Relaxed structures: GaAs0.3125Sb0.6875/Al0.875Ga0.125As0.9375Sb0.0625 on InP(001)

Each layer is strained to the substrate's lattice, and an alloy is one quasirandom cell.

Bulk Al0.875Ga0.125As0.9375Sb0.0625, strained in its (001) plane (14 Al, 15 As, 2 Ga and 1 Sb atoms), relaxed in r2SCAN+rVV10:
32
Lattice="8.3226 0 0 0 8.3226 0 0 0 11.0073" pbc="T T T"
Al 0.102 8.32 0.605
Al 4.059 8.32 0.606
Al 0.008 4.162 0.685
Al 4.153 4.162 0.686
As 2.08 0 2.073
Sb 6.242 0.003 2.059
As 2.081 4.161 2.065
As 6.242 4.159 2.056
Al 2.08 2.088 3.444
Al 2.079 6.235 3.444
Al 6.243 2.18 3.527
Ga 6.242 6.158 3.508
As 0.018 2.097 4.848
As 4.144 2.1 4.843
As 0.015 6.225 4.848
As 4.146 6.222 4.843
Al 0.013 4.162 6.219
Al 4.149 4.161 6.222
Ga 4.163 8.321 6.194
Al 8.32 8.322 6.194
As 6.243 -0.001 7.573
As 2.081 4.162 7.566
As 6.243 4.161 7.572
As 2.078 8.321 7.569
Al 2.083 2.096 8.916
Al 6.24 2.08 8.94
Al 2.083 6.225 8.916
Al 6.24 6.241 8.94
As 0.016 2.096 10.289
As 4.145 2.097 10.291
As 0.017 6.224 10.288
As 4.144 6.223 10.29

A superlattice of the two layers (21 Al, 31 As, 27 Ga and 17 Sb atoms), relaxed in r2SCAN:
96
Lattice="8.3226 0 0 0 8.3226 0 0 0 34.6424" pbc="T T T"
Ga 0.032 4.188 0.743
Ga 4.131 4.16 0.792
Ga 0.076 8.294 0.815
Ga 4.078 8.32 0.856
Sb 2.059 4.173 2.348
Sb 6.266 4.181 2.302
As 2.056 8.295 2.306
Sb 6.259 8.306 2.35
Ga 1.994 1.975 3.757
Ga 2.071 6.327 3.841
Ga 6.353 2.104 3.863
Ga 6.246 6.222 3.938
As 0.046 2.078 5.276
Sb 4.139 2.078 5.267
As 0.03 6.245 5.28
As 4.128 6.237 5.274
Ga 0.008 8.321 6.638
Ga 0.097 4.167 6.695
Ga 4.16 8.223 6.703
Ga 4.058 4.249 6.76
As 2.066 4.181 8.214
Sb 6.251 4.177 8.238
Sb 2.07 8.311 8.233
Sb 6.258 8.306 8.226
Ga 2.081 2.187 9.687
Ga 2.068 6.143 9.707
Ga 6.238 2.062 9.796
Ga 6.254 6.259 9.821
Sb 0.033 2.077 11.33
Sb 4.125 2.077 11.334
Sb 0.037 6.247 11.33
Sb 4.125 6.243 11.338
Ga 4.177 4.157 12.896
Ga 8.306 4.176 12.868
Ga 0.119 8.307 12.937
Ga 4.038 0.001 12.961
Sb 2.062 4.169 14.404
Sb 6.257 8.308 14.419
Sb 6.26 4.177 14.472
As 2.06 8.302 14.464
Ga 1.99 2.012 15.874
Ga 2.075 6.291 15.948
Ga 6.355 2.063 15.991
Ga 6.243 6.261 16.064
As 0.05 2.078 17.408
Sb 4.133 2.079 17.388
As 0.038 6.243 17.397
As 4.119 6.239 17.398
Al 0.03 4.173 18.803
Al 4.041 8.217 18.837
Al 0.108 8.312 18.751
Al 4.136 4.26 18.883
As 2.062 4.182 20.25
As 6.262 4.183 20.204
Sb 6.257 8.31 20.233
As 2.051 8.304 20.274
Al 2.076 2.092 21.619
Al 6.245 2.188 21.679
Al 2.055 6.233 21.655
Ga 6.265 6.157 21.702
As 0.012 2.101 23.025
As 4.148 2.105 23.011
As 4.15 6.219 23.021
As 0.012 6.223 23.071
Ga 4.165 0.002 24.375
Al 8.318 0.008 24.391
Al 0.01 4.154 24.419
Al 4.151 4.16 24.407
As 2.081 0.003 25.764
As 6.241 0.004 25.768
As 2.084 4.16 25.759
As 6.239 4.159 25.768
Al 2.084 2.1 27.118
Al 6.238 2.082 27.139
Al 2.083 6.223 27.114
Al 6.239 6.241 27.135
As 0.013 2.1 28.491
As 4.148 2.102 28.492
As 0.014 6.222 28.49
As 4.147 6.221 28.491
Al 4.061 0.001 29.808
Al 0.101 8.322 29.814
Al 0.001 4.162 29.907
Al 4.16 4.16 29.904
As 2.085 0.004 31.271
Sb 6.238 0.012 31.269
As 2.084 4.158 31.273
As 6.239 4.158 31.306
Al 2.092 6.238 32.636
Al 2.081 2.086 32.654
Ga 6.232 6.183 32.738
Al 6.24 2.163 32.775
As 0.035 6.245 34.024
As 0.037 2.077 34.071
As 4.123 2.078 34.08
As 4.127 6.241 34.077
